Relaxed point defects in PtMgCdO4 (Imma)

Each is one defect in a periodic cell, named by the atoms that it adds and removes. Nearby atoms may have rearranged, and its site needn't be the most stable one. Unless it was free, the lattice is the bulk crystal's, which may come from another functional.

One interstitial Cd atom (Cd13Mg12O48Pt12, charge +2), loosely relaxed in r2SCAN:
85
Lattice="6.1005 0 8.84 6.1005 0 -8.84 3.0503 9.4683 4.42" pbc="T T T"
Cd 5.837 1.572 -5.541
O 7.817 4.739 -4.527
O 7.799 1.573 -4.37
Pt 9.107 3.162 -4.408
Pt 9.117 6.313 -4.437
O 4.322 1.573 -4.129
Cd 6.107 4.75 -3.096
O 9.182 9.344 -2.463
O 9.131 0.216 -2.412
O 9.132 2.926 -2.41
O 9.122 6.57 -2.42
O 3.061 0.193 -2.321
Mg 7.627 1.571 -2.202
Mg 7.625 7.922 -2.213
Mg 10.655 7.865 -2.228
Mg 4.562 1.572 -2.077
O 6.119 0.219 -2.004
O 6.118 2.925 -2.004
O 6.128 6.57 -2.004
Cd 9.144 4.754 -1.321
O 1.252 1.571 -0.257
O 10.936 1.571 -0.309
O 7.422 7.898 -0.083
O 10.868 7.872 -0.107
O 4.849 1.571 -0.022
O 7.449 1.573 -0.025
Pt 6.139 3.164 -0.006
Pt 6.133 6.313 0.014
Pt 12.168 6.298 -0.016
Pt 12.155 9.451 0.008
O 4.844 4.733 0.096
O 7.431 4.739 0.106
O 10.883 4.71 0.077
Pt 6.128 9.45 0.102
Cd 9.465 1.574 1.134
Cd 9.156 7.862 1.323
Cd 1.938 1.571 1.72
O 6.097 3.326 2.041
O 12.233 3.267 1.958
O 12.173 6.041 2.001
O 6.118 6.061 2.037
Cd 4.586 1.574 2.226
Mg 7.643 4.749 2.226
Mg 10.677 4.691 2.208
Mg 13.706 4.746 2.191
Mg 4.574 4.771 2.209
O 3.052 3.323 2.384
O 9.179 6.042 2.415
O 3.029 6.059 2.379
O 9.12 3.272 2.451
Cd 7.248 1.569 2.657
Cd 12.192 7.858 3.099
Cd 6.111 7.848 3.185
O 4.301 4.73 4.322
O 7.887 4.726 4.342
O 10.472 4.713 4.339
Pt 9.184 6.299 4.432
Pt 9.192 9.449 4.414
O 4.296 1.571 4.453
Pt 9.173 3.162 4.521
O 4.315 7.885 4.492
O 7.895 7.881 4.516
O 10.481 7.873 4.528
O 13.932 7.901 4.497
O 7.902 1.571 4.655
Cd 6.089 4.767 5.647
Mg 4.589 1.571 6.492
O 9.16 2.95 6.518
O 9.167 6.551 6.457
O 9.143 9.285 6.461
Mg 7.625 1.571 6.619
Mg 7.623 7.841 6.629
Mg 10.692 7.861 6.646
O 6.092 0.19 6.728
O 6.092 2.952 6.729
O 6.078 6.552 6.8
O 6.103 9.288 6.802
O 12.168 9.342 6.871
Cd 9.162 4.763 7.605
Pt 6.081 3.161 8.726
O 7.35 7.883 8.742
O 10.938 7.887 8.762
O 7.366 4.726 8.913
Cd 9.139 7.842 10.065
Pt 9.129 9.45 13.146

One interstitial Pt atom (Cd12Mg12O48Pt13, charge +4), loosely relaxed in r2SCAN:
85
Lattice="6.1005 0 8.84 6.1005 0 -8.84 3.0503 9.4683 4.42" pbc="T T T"
Cd 5.804 1.573 -5.539
O 7.827 4.688 -4.557
Pt 9.101 6.291 -4.45
O 7.831 1.569 -4.434
O 4.327 1.571 -4.104
Cd 6.119 4.723 -3.096
O 9.131 0.222 -2.47
O 9.131 2.922 -2.471
O 9.208 9.348 -2.474
O 9.096 6.538 -2.437
O 3.073 0.182 -2.301
Mg 10.595 7.823 -2.255
Mg 7.629 1.572 -2.201
Mg 7.626 7.909 -2.213
Mg 4.546 1.571 -2.071
O 6.156 6.536 -1.985
O 6.121 0.225 -1.944
O 6.12 2.92 -1.942
Cd 9.129 4.728 -1.322
O 1.233 1.572 -0.282
O 10.929 1.57 -0.338
O 7.434 7.889 -0.075
O 10.876 7.926 -0.138
O 7.422 1.568 0.041
Pt 6.113 3.15 0.038
Pt 6.15 6.294 0.03
Pt 12.148 6.323 -0.028
O 4.839 4.732 0.115
O 7.418 4.687 0.135
O 10.869 4.722 0.068
Pt 6.13 9.442 0.124
O 4.783 1.57 0.169
Cd 9.503 1.573 1.136
Cd 9.169 7.89 1.322
Cd 1.841 1.572 1.711
O 12.257 3.266 1.947
O 12.142 6.077 1.983
O 5.902 3.165 2.087
O 6.141 6.01 2.055
Pt 4.581 1.57 2.216
Mg 10.675 4.703 2.206
Mg 4.574 4.8 2.209
Mg 7.708 4.796 2.249
Mg 13.638 4.795 2.167
O 3.249 3.158 2.342
O 3.005 6.008 2.363
O 9.206 6.078 2.434
O 9.099 3.272 2.461
Cd 7.326 1.573 2.67
Cd 12.179 7.886 3.101
Cd 6.11 7.823 3.187
O 4.36 1.572 4.264
O 4.31 4.731 4.302
O 10.485 4.723 4.345
Pt 3.03 3.156 4.391
O 7.91 4.742 4.357
Pt 9.202 6.319 4.449
Pt 9.184 3.17 4.542
O 4.293 7.867 4.476
O 7.888 7.876 4.536
O 13.92 7.89 4.489
Pt 9.16 9.455 4.455
O 10.47 7.925 4.557
O 7.919 1.572 4.673
Cd 6.092 4.792 5.643
Mg 4.607 1.571 6.474
O 9.172 2.959 6.538
O 9.193 6.598 6.475
O 8.956 9.441 6.507
Mg 7.625 1.57 6.616
Mg 7.626 7.807 6.631
O 6.08 0.179 6.707
O 6.08 2.962 6.708
Mg 10.756 7.819 6.67
O 6.056 6.601 6.784
O 6.295 9.448 6.761
O 12.15 9.341 6.882
Cd 9.159 4.785 7.608
Pt 6.069 3.169 8.705
O 7.362 7.878 8.723
O 10.959 7.869 8.776
Pt 6.089 9.453 8.812
O 7.34 4.745 8.896
Cd 9.144 7.818 10.065
Pt 9.122 9.44 13.122

One interstitial Pt atom (Cd12Mg12O48Pt13, charge +2), loosely relaxed in r2SCAN:
85
Lattice="6.1005 0 8.84 6.1005 0 -8.84 3.0503 9.4683 4.42" pbc="T T T"
Cd 5.876 1.614 -5.603
O 7.791 1.619 -4.396
Pt 9.041 3.256 -4.434
O 7.76 4.837 -4.442
Pt 9.099 6.381 -4.416
O 4.362 1.535 -4.151
Cd 6.019 4.687 -3.06
O 9.139 0.259 -2.478
O 9.263 9.377 -2.478
O 9.137 2.936 -2.434
O 9.203 6.598 -2.399
O 3.059 0.159 -2.301
Mg 7.629 1.57 -2.199
Mg 7.706 7.915 -2.159
Mg 4.572 1.512 -2.08
O 6.116 0.208 -1.977
O 6.253 6.486 -1.955
O 6.114 2.882 -1.929
Cd 9.057 4.762 -1.34
O 10.898 1.609 -0.3
O 10.889 7.958 -0.172
Pt 12.15 6.358 -0.061
O 7.46 1.524 0.013
O 10.845 4.775 0.013
O 7.456 7.834 -0.024
Pt 6.118 3.098 0.063
O 4.83 4.686 0.123
Pt 6.152 6.251 0.058
Pt 6.167 9.4 0.115
O 4.875 1.455 0.188
O 7.409 4.652 0.171
Cd 9.436 1.531 1.185
Cd 9.237 7.854 1.342
Cd 2.056 1.771 1.635
O 12.118 3.338 1.926
O 12.044 6.122 1.95
O 5.887 3.203 2.109
Mg 10.593 4.696 2.149
O 6.055 5.984 2.081
Pt 4.587 1.57 2.228
Mg 4.432 4.795 2.207
Mg 13.568 4.884 2.222
Mg 7.583 4.692 2.289
O 2.816 3.584 2.419
O 9.095 6.012 2.396
O 2.927 6.186 2.401
O 9.028 3.231 2.465
Cd 7.145 1.383 2.723
Cd 12.277 7.918 3.063
Cd 6.155 7.802 3.192
O 4.274 1.689 4.263
O 10.481 4.648 4.289
O 4.26 4.798 4.313
Pt 3.029 0.045 4.371
O 7.88 4.673 4.375
Pt 9.202 6.227 4.415
O 10.535 7.774 4.442
Pt 9.255 9.355 4.448
Pt 9.177 3.108 4.516
O 7.937 7.811 4.525
O 4.319 7.937 4.46
O 13.923 7.962 4.542
O 7.934 1.518 4.656
Cd 6.045 4.816 5.641
O 9.268 6.422 6.437
O 9.377 9.024 6.431
Mg 4.587 1.631 6.476
O 9.204 2.892 6.524
Mg 7.627 1.571 6.617
Mg 10.828 7.724 6.614
Mg 7.765 7.814 6.636
Mg 4.61 7.921 6.55
O 6.056 0.247 6.72
O 6.1 2.987 6.703
O 6.316 9.42 6.747
O 6.14 6.633 6.756
O 12.275 9.269 6.898
Cd 9.126 4.687 7.639
O 7.318 1.623 8.579
Pt 6.072 0.033 8.729
Pt 6.033 3.214 8.706
O 7.365 7.926 8.719
O 10.984 7.835 8.768
O 7.32 4.775 8.905
Cd 9.176 7.918 10.031

One interstitial Pt atom (Cd12Mg12O48Pt13, charge +3, atomic moments summing to 1 μB), loosely relaxed in r2SCAN:
85
Lattice="6.1005 0 8.84 6.1005 0 -8.84 3.0503 9.4683 4.42" pbc="T T T"
Cd 5.816 1.587 -5.564
O 7.796 4.76 -4.502
O 7.814 1.591 -4.426
Pt 9.089 3.205 -4.438
Pt 9.1 6.335 -4.428
O 4.336 1.554 -4.117
Cd 6.071 4.72 -3.077
O 9.136 0.235 -2.475
O 9.24 9.363 -2.469
O 9.14 2.923 -2.447
O 9.132 6.568 -2.41
O 3.061 0.171 -2.3
Mg 7.629 1.571 -2.208
Mg 7.646 7.915 -2.19
Mg 4.556 1.543 -2.068
O 6.116 0.22 -1.973
O 6.171 6.532 -1.976
O 6.12 2.906 -1.944
Cd 9.105 4.74 -1.327
O 1.236 1.593 -0.261
O 10.918 1.589 -0.313
O 7.436 7.869 -0.053
O 10.891 7.936 -0.147
O 7.438 1.551 0.015
Pt 6.11 3.13 0.041
O 10.868 4.742 0.048
Pt 6.144 6.278 0.035
Pt 12.159 6.334 -0.038
O 4.832 4.713 0.116
O 7.411 4.676 0.145
Pt 6.14 9.427 0.121
O 4.831 1.51 0.156
Cd 9.456 1.556 1.148
Cd 9.196 7.872 1.325
Cd 1.923 1.64 1.707
O 12.199 3.293 1.943
O 12.131 6.078 1.972
O 5.887 3.191 2.091
O 6.108 6 2.063
Pt 4.579 1.571 2.212
Mg 10.656 4.696 2.185
Mg 4.514 4.804 2.212
Mg 13.651 4.797 2.188
Mg 7.656 4.751 2.258
O 3.014 3.397 2.377
O 9.169 6.043 2.407
O 2.982 6.096 2.389
O 9.06 3.249 2.463
Cd 7.238 1.503 2.694
Cd 12.229 7.889 3.076
Cd 6.124 7.814 3.189
O 4.319 1.634 4.267
O 10.481 4.684 4.319
O 4.287 4.765 4.319
Pt 3.04 0.013 4.38
O 7.896 4.711 4.358
Pt 9.204 6.276 4.424
Pt 9.209 9.407 4.438
Pt 9.176 3.139 4.531
O 7.914 7.845 4.517
O 4.306 7.9 4.478
O 10.505 7.852 4.501
O 13.923 7.928 4.517
O 7.916 1.549 4.67
Cd 6.077 4.799 5.645
O 9.218 6.515 6.448
Mg 4.599 1.599 6.48
O 9.186 2.931 6.532
O 9.184 9.213 6.462
Mg 7.627 1.571 6.625
Mg 7.685 7.807 6.625
Mg 10.751 7.812 6.649
Mg 4.543 7.86 6.579
O 6.069 0.211 6.721
O 6.094 2.973 6.712
O 6.092 6.612 6.774
O 6.315 9.423 6.75
O 12.201 9.317 6.89
Cd 9.148 4.743 7.618
Pt 6.077 0.005 8.722
Pt 6.061 3.183 8.712
O 7.368 7.899 8.721
O 10.962 7.858 8.775
O 7.34 4.753 8.901
Cd 9.153 7.866 10.056

One interstitial Pt atom (Cd12Mg12O48Pt13, charge +1, atomic moments summing to 0.9 μB), loosely relaxed in r2SCAN:
85
Lattice="6.1005 0 8.84 6.1005 0 -8.84 3.0503 9.4683 4.42" pbc="T T T"
Cd 5.87 1.616 -5.587
O 7.749 4.865 -4.453
O 7.788 1.637 -4.403
Pt 9.039 3.272 -4.438
Pt 9.096 6.394 -4.42
O 4.358 1.537 -4.14
Cd 6.024 4.688 -3.062
O 9.142 0.258 -2.48
O 9.268 9.382 -2.475
O 9.138 2.947 -2.434
O 9.202 6.602 -2.401
O 3.056 0.158 -2.297
Mg 7.629 1.571 -2.204
Mg 7.707 7.919 -2.158
Mg 4.573 1.51 -2.066
O 6.117 0.197 -1.982
O 6.257 6.49 -1.955
O 6.113 2.883 -1.934
Cd 9.053 4.77 -1.331
O 1.228 1.617 -0.254
O 10.898 1.605 -0.299
O 10.878 7.923 -0.179
Pt 12.148 6.344 -0.063
O 7.464 1.504 0.004
O 10.834 4.771 0.022
O 7.469 7.841 -0.029
Pt 6.114 3.104 0.058
O 4.823 4.727 0.126
Pt 6.155 6.27 0.061
Pt 6.164 9.399 0.118
O 4.871 1.426 0.183
O 7.422 4.69 0.178
Cd 9.415 1.528 1.167
Cd 9.245 7.844 1.331
Cd 2.044 1.762 1.66
O 12.119 3.337 1.931
O 12.043 6.12 1.951
O 5.879 3.21 2.103
O 6.058 5.994 2.082
Pt 4.583 1.572 2.22
Mg 10.592 4.692 2.15
Mg 4.433 4.806 2.201
Mg 13.57 4.889 2.223
Mg 7.581 4.694 2.282
O 2.818 3.592 2.413
O 9.097 6.009 2.397
O 2.927 6.196 2.399
O 9.027 3.228 2.466
Cd 7.135 1.385 2.723
Cd 12.274 7.919 3.062
Cd 6.159 7.805 3.203
O 4.28 1.716 4.253
O 10.49 4.646 4.286
O 4.268 4.825 4.304
Pt 3.035 0.04 4.367
O 7.871 4.675 4.366
Pt 9.206 6.215 4.415
Pt 9.259 9.337 4.443
Pt 9.175 3.111 4.521
O 10.549 7.745 4.452
O 7.93 7.782 4.533
O 4.33 7.933 4.47
O 13.913 7.965 4.548
O 7.924 1.524 4.658
Cd 6.041 4.811 5.631
O 9.27 6.412 6.437
O 9.377 9.016 6.43
Mg 4.585 1.634 6.472
O 9.202 2.896 6.531
Mg 7.627 1.571 6.622
Mg 10.828 7.719 6.613
Mg 7.766 7.804 6.637
Mg 4.615 7.918 6.557
O 6.056 0.245 6.719
O 6.102 2.988 6.706
O 6.324 9.408 6.743
O 6.14 6.62 6.754
O 12.276 9.272 6.899
Cd 9.13 4.688 7.655
Pt 6.078 0.031 8.729
Pt 6.038 3.211 8.711
O 7.376 7.888 8.712
O 10.972 7.836 8.758
O 7.33 4.776 8.918
Cd 9.171 7.919 10.02

O in place of one Mg atom (Cd12Mg11O49Pt12, charge +2, atomic moments summing to 1.8 μB), loosely relaxed in r2SCAN:
84
Lattice="6.1005 0 8.84 6.1005 0 -8.84 3.0503 9.4683 4.42" pbc="T T T"
Cd 5.991 1.596 -5.777
O 7.913 1.637 -4.687
O 7.842 4.727 -4.561
Pt 3.08 0.01 -4.383
Pt 9.129 6.317 -4.45
O 4.379 1.588 -4.275
Cd 6.164 4.737 -3.122
O 9.262 3.027 -2.57
O 8.835 0.206 -2.48
O 3.136 0.232 -2.354
O 9.128 6.533 -2.432
O 9.146 9.249 -2.444
O 7.623 1.026 -2.212
Mg 4.591 1.629 -2.167
Mg 7.625 7.895 -2.211
O 6.122 6.533 -1.988
O 6.409 0.206 -1.941
O 5.99 3.027 -1.851
Cd 9.087 4.735 -1.299
O 10.85 7.904 -0.18
O 1.268 1.583 -0.124
O 10.872 1.588 -0.147
O 7.419 7.902 -0.071
Pt 12.171 0.012 -0.038
O 4.835 1.553 -0.047
O 10.869 4.733 0.047
Pt 6.125 6.319 0.032
Pt 12.158 6.322 -0.044
Pt 6.176 0.018 0.108
Pt 6.109 3.154 0.072
O 4.83 4.742 0.111
O 7.409 4.727 0.141
O 7.339 1.638 0.265
Cd 3.003 1.586 1.249
Cd 9.169 7.807 1.218
Cd 9.261 1.597 1.356
O 12.19 3.404 1.97
O 12.172 6.107 1.975
O 6.094 3.405 2.062
O 6.119 6.095 2.051
Mg 10.676 4.741 2.21
Mg 4.576 4.781 2.21
Mg 7.64 4.755 2.265
O 3.056 3.406 2.357
O 3.032 6.095 2.369
O 9.18 6.108 2.445
O 9.161 3.403 2.45
Cd 6.149 1.585 3.171
Cd 12.182 7.807 3.202
Cd 6.114 7.886 3.176
Pt 2.977 0.017 4.312
Pt 3.04 3.154 4.347
O 4.321 4.74 4.309
O 10.483 4.733 4.372
O 7.896 4.755 4.368
O 4.316 1.553 4.467
O 7.884 1.582 4.544
Pt 9.176 3.169 4.463
Pt 9.195 6.322 4.464
O 4.312 7.899 4.472
O 7.921 7.906 4.5
O 13.934 7.902 4.489
O 10.501 7.905 4.599
Cd 6.093 4.741 5.676
O 9.159 2.935 6.478
O 9.168 6.545 6.481
O 9.121 9.23 6.494
Mg 4.563 1.631 6.586
Mg 7.627 1.564 6.63
Mg 4.557 7.88 6.565
Mg 7.626 7.856 6.63
Mg 10.694 7.881 6.694
O 6.015 0.232 6.774
O 6.096 2.935 6.781
O 6.082 6.545 6.78
O 6.131 9.23 6.766
O 12.206 9.249 6.863
Cd 9.158 4.741 7.583
Pt 6.073 3.168 8.797
O 7.33 7.906 8.76
O 10.938 7.899 8.788
O 7.355 4.754 8.892
Cd 9.137 7.887 10.084
Mg 7.611 4.756 10.995

O in place of one Mg atom (Cd12Mg11O49Pt12, charge -2), loosely relaxed in r2SCAN:
84
Lattice="6.1005 0 8.84 6.1005 0 -8.84 3.0503 9.4683 4.42" pbc="T T T"
Cd 6.126 1.606 -5.686
O 7.948 1.611 -4.489
O 7.865 4.766 -4.526
O 4.347 1.584 -4.357
Cd 6.124 4.695 -3.126
O 9.422 3.082 -2.53
O 3.007 0.258 -2.446
O 9.13 6.553 -2.396
O 9.137 9.264 -2.392
Mg 4.605 1.592 -2.222
Mg 10.681 1.638 -2.173
Mg 7.61 7.915 -2.218
Mg 10.645 7.893 -2.22
O 6.08 6.56 -2.06
O 5.813 0.092 -1.912
O 5.95 3.004 -1.938
O 8.786 0.523 -1.457
Cd 9.053 4.707 -1.294
O 1.317 1.613 -0.088
O 4.707 1.597 -0.057
O 10.967 1.635 -0.079
O 7.405 7.91 -0.117
O 10.9 7.926 -0.116
Pt 0.022 0.038 0.006
Pt 6.004 3.172 0.043
Pt 6.086 6.343 -0.024
Pt 12.18 6.338 -0.008
O 7.345 4.737 0.094
O 4.755 4.817 0.078
O 10.886 4.751 0.085
O 7.18 1.582 0.224
Cd 9.138 1.549 1.126
Cd 3.011 1.618 1.335
Cd 9.191 7.916 1.293
O 12.694 9.429 1.843
O 12.19 3.423 2.036
O 6.086 6.132 1.992
O 12.162 6.118 2.023
O 6.035 3.458 2.075
Mg 7.592 4.734 2.2
Mg 10.641 4.732 2.194
Mg 4.54 4.802 2.177
Mg 13.703 4.79 2.207
O 9.127 3.355 2.347
O 3.01 3.467 2.315
O 9.119 6.073 2.389
O 3.022 6.16 2.389
Cd 6.159 1.603 3.046
Cd 6.126 7.946 3.095
Cd 12.11 7.797 3.314
Pt 3.086 0.03 4.333
O 7.816 4.699 4.309
O 10.438 4.736 4.308
O 4.358 4.811 4.265
Pt 9.144 0.015 4.387
O 4.386 1.607 4.415
Pt 3.097 3.191 4.35
Pt 9.141 3.152 4.382
Pt 9.098 6.289 4.423
Pt 3.048 6.353 4.413
O 7.849 1.585 4.483
O 7.771 7.822 4.539
O 4.355 7.917 4.502
O 13.965 7.93 4.524
Pt 9.03 9.461 4.479
O 10.33 7.881 4.564
Cd 6.023 4.719 5.691
O 9.142 2.933 6.398
O 9.106 6.513 6.44
O 9.093 9.203 6.522
Mg 7.643 1.607 6.617
Mg 7.586 7.868 6.615
Mg 10.631 7.894 6.639
O 6.053 9.231 6.742
O 6.157 0.275 6.835
O 6.171 2.956 6.841
O 6.061 6.529 6.814
O 12.18 9.253 6.778
Cd 9.143 4.705 7.54
O 7.404 7.87 8.687
O 10.888 7.916 8.733
Pt 6.126 3.197 8.853
O 7.399 4.794 8.938
Cd 9.101 7.968 10.107

O in place of one Mg atom (Cd12Mg11O49Pt12, charge +1, atomic moments summing to 0.9 μB), loosely relaxed in r2SCAN:
84
Lattice="6.1005 0 8.84 6.1005 0 -8.84 3.0503 9.4683 4.42" pbc="T T T"
Cd 6.001 1.6 -5.772
O 7.908 1.626 -4.703
O 7.845 4.734 -4.567
Pt 3.085 0.01 -4.379
Pt 9.128 6.322 -4.45
O 4.379 1.59 -4.274
Cd 6.178 4.714 -3.106
O 9.236 3.008 -2.556
O 8.838 0.192 -2.485
O 3.143 0.237 -2.351
O 9.128 6.534 -2.427
O 9.143 9.25 -2.445
O 7.623 1.015 -2.213
Mg 4.605 1.646 -2.161
Mg 7.626 7.895 -2.211
O 6.123 6.535 -1.993
O 6.406 0.192 -1.937
O 6.014 3.011 -1.865
Cd 9.073 4.712 -1.316
O 10.855 7.902 -0.182
O 1.264 1.581 -0.125
O 10.872 1.589 -0.147
O 7.428 7.907 -0.073
Pt 12.167 0.01 -0.041
O 4.831 1.555 -0.041
O 10.862 4.735 0.048
Pt 6.126 6.324 0.031
Pt 12.158 6.316 -0.047
Pt 6.165 0.02 0.11
Pt 6.101 3.16 0.089
O 7.406 4.734 0.146
O 4.825 4.764 0.112
O 7.344 1.626 0.282
Cd 9.175 7.809 1.218
Cd 3.003 1.591 1.262
Cd 9.25 1.601 1.351
O 12.184 3.408 1.97
O 12.174 6.108 1.975
O 6.095 3.42 2.097
O 6.121 6.104 2.05
Mg 10.676 4.742 2.21
Mg 4.576 4.779 2.21
O 3.057 3.421 2.325
Mg 7.637 4.751 2.265
O 9.168 3.408 2.449
O 3.031 6.104 2.37
O 9.178 6.108 2.445
Cd 6.148 1.589 3.159
Cd 12.177 7.809 3.201
Cd 6.117 7.891 3.18
Pt 2.985 0.02 4.309
Pt 3.048 3.159 4.332
O 4.326 4.761 4.308
O 10.49 4.734 4.371
O 7.893 4.755 4.37
O 4.319 1.554 4.462
O 7.887 1.58 4.546
Pt 9.176 3.173 4.465
Pt 9.196 6.316 4.467
O 4.314 7.905 4.473
O 7.912 7.892 4.508
O 13.925 7.906 4.491
O 10.497 7.902 4.601
Cd 6.078 4.731 5.674
O 9.152 2.928 6.481
O 9.169 6.54 6.483
O 9.122 9.224 6.5
Mg 4.548 1.646 6.58
Mg 7.627 1.569 6.63
Mg 4.556 7.881 6.566
Mg 7.626 7.854 6.629
Mg 10.695 7.881 6.694
O 6.009 0.237 6.771
O 6.101 2.928 6.778
O 6.082 6.54 6.776
O 6.13 9.224 6.758
O 12.21 9.251 6.864
Cd 9.172 4.732 7.585
Pt 6.072 3.173 8.794
O 7.339 7.893 8.752
O 10.938 7.905 8.787
O 7.358 4.754 8.89
Cd 9.133 7.891 10.08
Mg 7.615 4.752 10.994

O in place of one Mg atom (Cd12Mg11O49Pt12, charge -1, atomic moments summing to 0.9 μB), loosely relaxed in r2SCAN:
84
Lattice="6.1005 0 8.84 6.1005 0 -8.84 3.0503 9.4683 4.42" pbc="T T T"
Cd 6.1 1.605 -5.699
O 7.945 1.603 -4.51
O 7.853 4.753 -4.518
Pt 9.141 6.34 -4.423
O 4.347 1.587 -4.345
Cd 6.111 4.716 -3.125
O 9.39 3.064 -2.525
O 3.035 0.256 -2.426
O 9.123 6.548 -2.396
O 9.129 9.261 -2.394
Mg 4.605 1.605 -2.225
Mg 10.687 1.626 -2.175
Mg 7.604 7.914 -2.21
Mg 10.641 7.89 -2.229
O 6.076 6.565 -2.045
O 5.869 0.108 -1.911
O 5.958 3.018 -1.94
O 8.756 0.566 -1.547
Cd 9.066 4.721 -1.28
O 1.303 1.607 -0.087
O 4.722 1.602 -0.065
O 10.944 1.624 -0.079
O 7.401 7.909 -0.104
O 10.903 7.924 -0.128
Pt 5.998 0.011 0.044
Pt 6.019 3.173 0.034
Pt 6.085 6.337 -0.014
Pt 12.185 6.334 -0.016
O 7.353 4.735 0.097
O 4.764 4.799 0.088
O 10.886 4.752 0.083
O 7.211 1.585 0.153
Cd 9.135 1.561 1.176
Cd 3.011 1.621 1.315
Cd 9.189 7.909 1.275
O 12.662 9.406 1.826
O 12.192 3.421 2.029
O 6.088 6.12 2.004
O 12.168 6.119 2.014
O 6.048 3.438 2.066
Mg 7.6 4.738 2.203
Mg 10.647 4.739 2.195
Mg 4.549 4.792 2.192
Mg 13.705 4.783 2.205
O 3.021 3.447 2.354
O 9.132 3.368 2.36
O 3.024 6.142 2.393
O 9.125 6.084 2.389
Cd 6.156 1.603 3.08
Cd 6.102 7.932 3.107
Cd 12.116 7.793 3.314
Pt 3.083 0.024 4.318
O 7.83 4.714 4.31
O 10.436 4.746 4.311
O 4.345 4.787 4.288
Pt 9.147 0.016 4.403
O 4.377 1.604 4.43
Pt 3.075 3.179 4.371
Pt 9.145 3.157 4.391
Pt 9.107 6.304 4.42
O 7.853 1.587 4.498
O 4.34 7.909 4.503
O 7.787 7.85 4.528
O 13.956 7.921 4.524
O 10.347 7.9 4.559
Cd 6.059 4.727 5.685
O 9.139 2.939 6.408
O 9.111 6.526 6.438
O 9.09 9.226 6.491
Mg 7.642 1.604 6.625
Mg 7.586 7.87 6.604
Mg 10.631 7.899 6.649
O 6.049 9.233 6.733
O 6.147 0.267 6.831
O 6.145 2.954 6.834
O 6.062 6.532 6.807
O 12.172 9.256 6.797
Cd 9.15 4.718 7.542
O 7.405 7.875 8.677
O 10.891 7.915 8.749
Pt 6.11 0.031 8.845
Pt 6.113 3.189 8.848
O 7.394 4.781 8.932
Cd 9.102 7.949 10.113

O in place of one Cd atom (Cd11Mg12O49Pt12, charge -2), loosely relaxed in r2SCAN:
84
Lattice="6.1005 0 8.84 6.1005 0 -8.84 3.0503 9.4683 4.42" pbc="T T T"
O 6.078 0.567 -5.876
O 7.841 4.718 -4.506
Pt 9.134 6.296 -4.437
O 4.256 1.639 -4.294
O 7.905 1.594 -4.328
Cd 6.066 4.71 -3.173
O 9.194 9.04 -2.511
O 3.016 0.244 -2.378
O 9.143 0.231 -2.419
O 9.151 2.923 -2.404
O 9.153 6.503 -2.402
Mg 4.546 1.602 -2.222
Mg 7.607 1.587 -2.218
Mg 10.66 1.58 -2.228
Mg 7.579 7.845 -2.208
O 6.065 6.536 -2.059
O 6.066 0.252 -2.019
O 6.073 2.939 -2.02
Cd 9.115 4.697 -1.267
O 1.294 1.58 -0.151
O 4.743 1.593 -0.075
O 7.35 1.604 -0.077
O 10.917 1.564 -0.131
O 7.359 7.892 -0.105
O 10.921 7.88 -0.11
Pt 6.075 0.051 -0.002
Pt 6.061 3.148 -0.001
Pt 6.065 6.321 -0.023
O 7.357 4.74 0.075
O 10.892 4.74 0.065
O 4.755 4.765 0.083
Cd 9.145 7.973 1.203
Cd 2.92 1.569 1.342
O 12.106 3.347 1.957
O 6.055 3.417 2.016
O 6.063 6.097 1.99
O 12.177 6.086 2.032
Cd 10.439 1.676 2.111
Mg 4.536 4.743 2.188
Mg 7.607 4.731 2.181
Mg 13.654 4.655 2.23
Mg 10.634 4.755 2.194
O 3.041 3.388 2.395
O 9.102 3.386 2.432
O 2.989 6.071 2.387
O 9.116 6.138 2.35
Cd 6.168 1.604 3.078
Cd 6.123 7.892 3.113
Cd 12.182 7.912 3.129
O 4.352 4.768 4.292
O 7.806 4.813 4.295
O 10.409 4.764 4.317
Pt 3.049 0.019 4.401
Pt 9.127 0.025 4.425
Pt 3.054 3.138 4.416
Pt 9.13 6.35 4.389
O 4.369 1.577 4.487
O 7.818 1.598 4.541
Pt 9.091 3.201 4.455
O 4.352 7.851 4.471
O 7.826 7.901 4.512
O 10.429 7.931 4.485
O 13.942 7.882 4.489
Cd 6.073 4.724 5.664
O 9.169 6.571 6.408
O 9.13 9.255 6.438
O 9.11 2.957 6.486
Mg 7.607 1.592 6.613
Mg 4.638 7.808 6.624
Mg 7.641 7.897 6.626
Mg 10.694 7.969 6.586
O 6.086 0.232 6.753
O 6.089 2.92 6.752
O 6.145 6.505 6.822
O 6.104 9.206 6.797
O 12.236 9.3 6.82
Cd 9.126 4.784 7.549
O 7.409 7.862 8.733
O 10.876 7.893 8.709
Pt 6.088 3.157 8.799
Pt 6.107 6.305 8.846
O 7.392 4.731 8.942
Cd 9.146 7.869 10.101
Pt 9.164 9.455 13.196
